Relaxed structures: F-43m ZnTe(110) on F-43m LuNiSb(110)

1 cell of ZnTe(110) on 1 of LuNiSb(110), with [1-10] along [1-10]; the film is strained by +1.9% and +1.9% in the plane and −1.1% along its normal. The learned potential PET-MAD placed the film on the substrate, for up to three pairs of terminations. DFT then relaxed up to 6 Å on each side of the interface, with the rest of the substrate held and the rest of the film rigid, and the same atoms of each slab alone.

The interface (11 Lu, 11 Ni, 11 Sb, 9 Te and 9 Zn atoms), relaxed in r2SCAN+rVV10:
51
Lattice="4.3831 0 0 0 6.1986 0 0 0 56" pbc="T T F"
Sb 4.383 3.116 7.324
Lu 0 0.015 7.411
Ni 2.192 4.602 7.56
Sb 2.191 0.011 9.6
Ni 0 1.529 9.614
Lu 2.191 3.095 9.589
Sb 0 3.094 11.798
Ni 2.191 4.648 11.793
Lu 0 6.194 11.8
Sb 2.192 0 13.984
Ni 0 1.55 13.984
Lu 2.192 3.099 13.984
Lu 0 0 16.175
Sb 0 3.099 16.175
Ni 2.192 4.649 16.175
Sb 2.192 0 18.367
Ni 0 1.55 18.367
Lu 2.192 3.099 18.367
Lu 0 0 20.558
Sb 0 3.099 20.558
Ni 2.192 4.649 20.558
Sb 2.192 0 22.75
Ni 0 1.55 22.75
Lu 2.192 3.099 22.75
Sb 0 3.101 24.935
Ni 2.192 4.652 24.937
Lu 0 6.197 24.931
Sb 2.191 0.004 27.11
Ni 0 1.543 27.123
Lu 2.191 3.099 27.134
Ni 2.191 4.681 29.247
Lu 0 0.016 29.271
Sb 0 3.158 29.303
Te 2.191 6.147 31.466
Zn 4.382 1.797 31.551
Te 4.383 3.175 33.729
Zn 2.191 4.681 33.658
Te 2.191 0.059 35.796
Zn 4.382 1.563 35.828
Te 4.382 3.167 37.932
Zn 2.191 4.689 37.932
Te 2.191 0.067 40.059
Zn 0 1.59 40.059
Te 4.382 3.167 42.187
Zn 2.191 4.689 42.187
Te 2.19 0.054 44.323
Zn 0 1.578 44.289
Te 4.379 3.173 46.416
Zn 2.189 4.696 46.498
Zn 4.376 1.123 48.005
Te 2.186 6.122 48.711

The strained slab of F-43m ZnTe(110) alone (9 Te and 9 Zn atoms), relaxed in r2SCAN+rVV10:
18
Lattice="4.3831 0 0 0 6.1986 0 0 0 30.72" pbc="T T F"
Te 2.187 6.128 6.708
Zn 4.377 1.131 7.414
Zn 2.19 4.705 8.924
Te 4.38 3.183 9.004
Te 2.19 0.062 11.096
Zn 0.001 1.588 11.132
Te 0 3.178 13.232
Zn 2.192 4.7 13.232
Te 2.191 0.079 15.36
Zn 0 1.601 15.36
Te 0 3.178 17.488
Zn 2.192 4.7 17.488
Te 2.191 0.065 19.624
Zn 0 1.59 19.59
Te 4.379 3.184 21.717
Zn 2.19 4.707 21.799
Zn 4.377 1.135 23.305
Te 2.187 6.133 24.012
